Relaxed point defects in Ca4P2O9 (P21)

Each is one defect in a periodic cell, named by the atoms that it adds and removes. Nearby atoms may have rearranged, and its site needn't be the most stable one. Unless it was free, the lattice is the bulk crystal's, which may come from another functional.

Se in place of one P atom (Ca32O72P15Se, charge -1), relaxed in HSE06:
120
Lattice="6.8549 0 9.4341 7.1427 0 -9.4276 0 11.9442 0" pbc="T T T"
Ca 6.926 3.272 -8.434
O 7.648 6.606 -6.933
O 6.891 9.576 -6.711
P 8.726 5.675 -6.408
Ca 7.212 0.022 -6.075
O 6.445 2.339 -5.942
P 5.087 3.069 -5.904
Ca 8.694 2.784 -5.039
O 8.505 5.159 -4.977
O 5.416 6.643 -4.814
O 10.115 9.776 -4.83
O 8.691 0.683 -4.657
O 4.831 3.741 -4.571
O 5.678 11.156 -4.493
Ca 5.496 8.72 -4.283
Ca 10.627 5.715 -3.868
Ca 3.623 5.811 -3.884
Se 8.89 8.953 -3.776
Ca 6.905 5.846 -3.412
O 3.225 8.138 -3.286
O 10.099 7.878 -3.154
O 4.126 0.512 -3.065
O 11.164 0.502 -3.071
P 5.411 11.628 -3.056
O 7.314 8.015 -2.923
O 7.358 3.459 -2.757
O 9.749 2.949 -2.739
O 2.737 3.054 -2.743
Ca 8.872 0.427 -2.466
O 6.485 0.578 -2.46
O 8.923 10.057 -2.452
Ca 1.874 0.491 -2.445
Ca 12.166 2.745 -2.372
Ca 5.14 2.751 -2.407
O 1.969 10.083 -2.414
O 5.249 10.365 -2.197
P 1.631 3.861 -2.063
O 5.003 5.14 -2.071
O 8.928 5.279 -2.147
O 1.884 5.387 -2.15
O 12.251 10.386 -2.072
P 8.669 3.766 -2.031
O 12.013 5.112 -1.995
O 12.856 7.358 -1.492
Ca 10.674 8.728 -1.007
Ca 3.649 8.986 -1.022
Ca 7.174 9.188 -1.005
O 5.16 7.328 -0.879
P 12.322 6.064 -0.836
P 5.123 5.82 -0.692
O 1.548 3.499 -0.58
O 8.644 3.437 -0.537
O 5.175 2.346 -0.166
Ca 12.302 0.107 -0.101
Ca 5.301 0.165 -0.092
O 2.913 0.379 -0.099
O 12.172 2.3 -0.139
O 7.62 11.467 -0.064
O 9.931 0.448 -0.039
O 6.435 5.382 -0.023
Ca 8.699 6.107 0.04
O 11.077 6.408 -0.009
O 0.6 11.405 -0.008
O 13.387 5.48 0.094
Ca 1.688 6.077 0.101
O 1.887 8.267 0.139
O 3.945 5.426 0.217
O 8.848 8.282 0.156
O 5.358 9.757 0.393
O 12.377 9.451 0.555
P 1.719 0.099 0.824
P 8.71 0.1 0.829
Ca 3.362 3.06 0.919
Ca 10.29 2.743 0.972
Ca 6.818 3.267 0.974
O 1.198 1.409 1.454
O 8.194 1.393 1.51
P 5.39 9.841 1.918
P 12.394 9.817 2.045
O 2.092 11.137 2.006
O 9.082 11.107 1.983
O 1.668 4.431 2.106
O 8.712 4.351 2.132
O 12.106 11.34 2.129
O 5.071 11.328 2.221
O 5.122 4.076 2.437
O 11.955 4.081 2.36
O 7.497 6.521 2.427
Ca 12.141 6.455 2.435
Ca 8.906 8.734 2.353
Ca 1.985 8.786 2.367
Ca 5.142 6.425 2.451
O 4.401 8.824 2.479
O 6.742 9.555 2.554
O 11.342 9 2.794
O 9.878 6.465 2.915
P 8.601 5.638 2.98
O 2.881 6.472 3.004
O 10.784 2.085 3.226
O 3.727 2.191 3.187
Ca 7.12 11.833 3.438
O 6.247 2.21 3.602
P 4.961 3.048 3.573
Ca 10.391 11.762 3.889
Ca 3.454 11.865 3.911
Ca 8.5 2.8 4.399
O 8.39 5.199 4.439
O 9.099 9.763 4.518
O 5.25 6.68 4.636
O 8.586 0.718 4.798
O 4.677 3.721 4.902
Ca 5.034 8.801 4.983
O 5.648 11.11 5.033
P 8.87 9.064 5.846
O 7.553 8.286 5.894
Ca 6.795 6.019 5.973
P 5.299 11.612 6.431
O 7.201 3.562 6.597
O 6.356 0.58 7.046
Ca 7.065 9.24 8.449

Se in place of one P atom (Ca32O72P15Se, charge -2, atomic moments summing to 0.7 μB), loosely relaxed in HSE06:
120
Lattice="6.8549 0 9.4341 7.1427 0 -9.4276 0 11.9442 0" pbc="T T T"
Ca 6.91 3.231 -8.401
O 7.672 6.608 -6.946
O 6.881 9.562 -6.738
P 8.748 5.677 -6.408
Ca 7.218 11.931 -6.042
O 6.433 2.335 -5.914
P 5.069 3.054 -5.888
Ca 8.718 2.803 -5.033
O 8.527 5.195 -4.967
O 9.969 9.766 -4.926
O 5.421 6.636 -4.848
O 8.699 0.701 -4.658
O 4.8 3.733 -4.56
O 5.631 11.171 -4.49
Ca 5.519 8.733 -4.317
Ca 3.642 5.825 -3.885
Se 8.714 9.002 -3.856
Ca 10.655 5.806 -3.81
Ca 6.914 5.88 -3.412
O 3.254 8.151 -3.292
O 11.15 0.494 -3.077
O 4.121 0.561 -3.055
P 5.393 11.661 -3.053
O 10.528 7.852 -3.014
O 7.114 8.024 -2.866
O 9.74 2.936 -2.71
O 2.739 3.037 -2.721
O 7.355 3.473 -2.749
Ca 8.866 0.392 -2.476
O 6.491 0.602 -2.491
Ca 1.871 0.515 -2.443
Ca 5.146 2.769 -2.403
Ca 12.165 2.757 -2.376
O 8.917 10.011 -2.439
O 2.004 10.107 -2.429
O 5.225 10.427 -2.161
P 1.625 3.852 -2.064
O 5.013 5.186 -2.071
O 8.928 5.281 -2.137
O 1.895 5.373 -2.145
P 8.664 3.771 -2.018
O 12.067 5.109 -1.963
O 12.281 10.429 -2.044
Ca 10.626 8.774 -1.064
Ca 3.659 8.98 -1.032
Ca 7.156 9.191 -0.999
P 12.398 6.039 -0.792
P 5.096 5.8 -0.658
O 5.102 7.313 -0.741
O 1.507 3.483 -0.586
O 8.639 3.456 -0.518
O 5.182 2.351 -0.171
Ca 12.298 0.09 -0.113
Ca 5.288 0.17 -0.094
O 2.908 0.446 -0.085
O 9.919 0.434 -0.054
O 12.158 2.28 -0.14
O 0.612 11.434 -0.051
O 7.603 11.472 -0.068
O 6.412 5.359 0.004
Ca 8.724 6.121 0.03
O 11.143 6.488 -0.036
Ca 1.625 6.098 0.084
O 1.905 8.278 0.127
O 3.901 5.345 0.198
O 13.342 5.372 0.217
O 8.812 8.269 0.155
O 5.327 9.776 0.389
O 12.386 9.481 0.519
P 1.709 0.119 0.817
P 8.7 0.096 0.822
Ca 3.351 3.054 0.907
Ca 10.282 2.72 0.979
Ca 6.811 3.262 0.99
O 1.169 1.401 1.482
O 8.196 1.388 1.51
P 5.392 9.849 1.914
P 12.39 9.817 2.014
O 2.084 11.13 1.974
O 9.081 11.101 1.969
O 1.664 4.41 2.136
O 12.11 11.341 2.124
O 8.704 4.3 2.172
O 5.072 11.335 2.226
Ca 8.905 8.724 2.332
Ca 1.99 8.784 2.349
O 5.115 4.073 2.444
O 11.929 4.06 2.374
Ca 5.166 6.426 2.435
Ca 12.16 6.433 2.403
O 7.515 6.495 2.404
O 4.407 8.84 2.49
O 6.761 9.567 2.505
O 11.331 8.994 2.743
O 9.896 6.441 2.835
P 8.619 5.622 2.968
O 2.902 6.47 2.97
O 10.772 2.065 3.238
O 3.724 2.174 3.166
Ca 7.109 11.822 3.447
O 6.24 2.209 3.608
P 4.946 3.04 3.573
Ca 3.441 11.849 3.898
Ca 10.382 11.762 3.877
Ca 8.484 2.807 4.405
O 8.438 5.233 4.445
O 9.127 9.764 4.504
O 5.311 6.653 4.582
O 8.58 0.719 4.793
O 4.637 3.697 4.903
Ca 4.878 8.755 5.018
O 5.606 11.082 5.022
P 8.897 9.077 5.839
O 7.584 8.305 5.896
Ca 6.818 6.064 5.977
P 5.298 11.62 6.417
O 7.213 3.561 6.56
O 6.36 0.612 6.984
O 6.017 7.234 8.04
Ca 7.085 9.247 8.425

Se in place of one P atom (Ca32O72P15Se, charge -3), loosely relaxed in HSE06:
120
Lattice="6.8549 0 9.4341 7.1427 0 -9.4276 0 11.9442 0" pbc="T T T"
Ca 6.903 3.178 -8.359
O 7.682 6.579 -6.969
O 6.857 9.532 -6.772
P 8.763 5.657 -6.42
Ca 7.218 11.881 -6.002
O 6.418 2.315 -5.883
P 5.052 3.028 -5.866
Ca 8.769 2.812 -5.024
O 8.557 5.22 -4.963
O 9.952 9.698 -4.959
O 5.425 6.636 -4.879
O 8.709 0.701 -4.663
O 4.77 3.717 -4.546
O 5.562 11.192 -4.49
Ca 5.532 8.75 -4.343
Ca 3.639 5.85 -3.913
Se 8.582 9.027 -3.922
Ca 10.705 5.926 -3.785
Ca 6.923 5.931 -3.417
O 3.232 8.164 -3.302
O 11.145 0.522 -3.099
P 5.368 11.699 -3.053
O 4.113 0.62 -3.029
O 11.215 7.751 -2.814
O 6.905 8.024 -2.792
O 9.727 2.946 -2.687
O 2.728 3.027 -2.713
O 7.349 3.528 -2.716
Ca 8.864 0.352 -2.487
O 6.499 0.627 -2.534
Ca 1.864 0.542 -2.443
Ca 5.144 2.8 -2.394
Ca 12.163 2.783 -2.368
O 8.926 9.982 -2.441
O 2.005 10.135 -2.444
O 1.893 5.365 -2.161
P 1.609 3.851 -2.074
O 5.002 5.248 -2.091
O 8.958 5.319 -2.14
O 5.197 10.487 -2.136
P 8.672 3.811 -2.005
O 12.307 10.524 -1.996
O 12.129 5.109 -1.926
Ca 10.622 8.817 -1.124
Ca 3.67 8.978 -1.041
Ca 7.171 9.224 -1.015
P 12.468 6.002 -0.728
O 1.46 3.468 -0.602
P 5.043 5.767 -0.64
O 5.004 7.278 -0.572
O 8.654 3.521 -0.497
O 5.181 2.342 -0.174
Ca 12.293 0.087 -0.105
Ca 5.27 0.168 -0.109
O 2.903 0.44 -0.076
O 9.912 0.445 -0.059
O 12.146 2.27 -0.133
O 0.607 11.443 -0.064
O 7.593 11.505 -0.091
O 6.37 5.322 0.005
Ca 1.522 6.137 0.043
Ca 8.732 6.132 0.034
O 11.221 6.549 -0.025
O 1.915 8.311 0.117
O 8.801 8.264 0.144
O 3.844 5.228 0.155
O 13.268 5.239 0.338
O 5.351 9.794 0.373
O 12.367 9.499 0.49
P 1.701 0.106 0.82
P 8.689 0.11 0.81
Ca 3.324 3.033 0.9
Ca 10.283 2.726 0.991
Ca 6.801 3.261 0.995
O 1.172 1.385 1.495
O 8.193 1.4 1.505
P 5.392 9.852 1.897
P 12.37 9.812 1.988
O 2.069 11.109 1.969
O 9.058 11.103 1.951
O 12.11 11.34 2.122
O 8.7 4.272 2.209
O 1.657 4.355 2.174
O 5.068 11.337 2.218
Ca 5.166 6.415 2.34
O 7.547 6.487 2.333
Ca 8.901 8.718 2.31
Ca 1.997 8.76 2.342
O 11.904 4.029 2.397
O 5.094 4.05 2.432
Ca 12.171 6.398 2.382
O 4.399 8.843 2.446
O 6.753 9.57 2.512
O 11.297 9.005 2.711
O 9.906 6.417 2.844
O 2.911 6.452 2.903
P 8.615 5.617 2.966
O 3.728 2.138 3.164
O 10.761 2.037 3.251
Ca 7.093 11.834 3.448
O 6.236 2.215 3.618
P 4.93 3.031 3.573
Ca 3.43 11.799 3.904
Ca 10.359 11.755 3.856
Ca 8.459 2.824 4.424
O 8.402 5.269 4.446
O 5.372 6.605 4.446
O 9.103 9.768 4.488
O 8.572 0.723 4.787
O 4.597 3.688 4.897
Ca 4.959 8.736 4.949
O 5.606 11.09 5.033
P 8.883 9.099 5.833
O 7.559 8.343 5.906
Ca 6.768 6.114 5.997
P 5.304 11.667 6.416
O 7.212 3.563 6.525
O 6.363 0.688 6.939
O 6.339 7.068 8.239
Ca 7.071 9.238 8.404
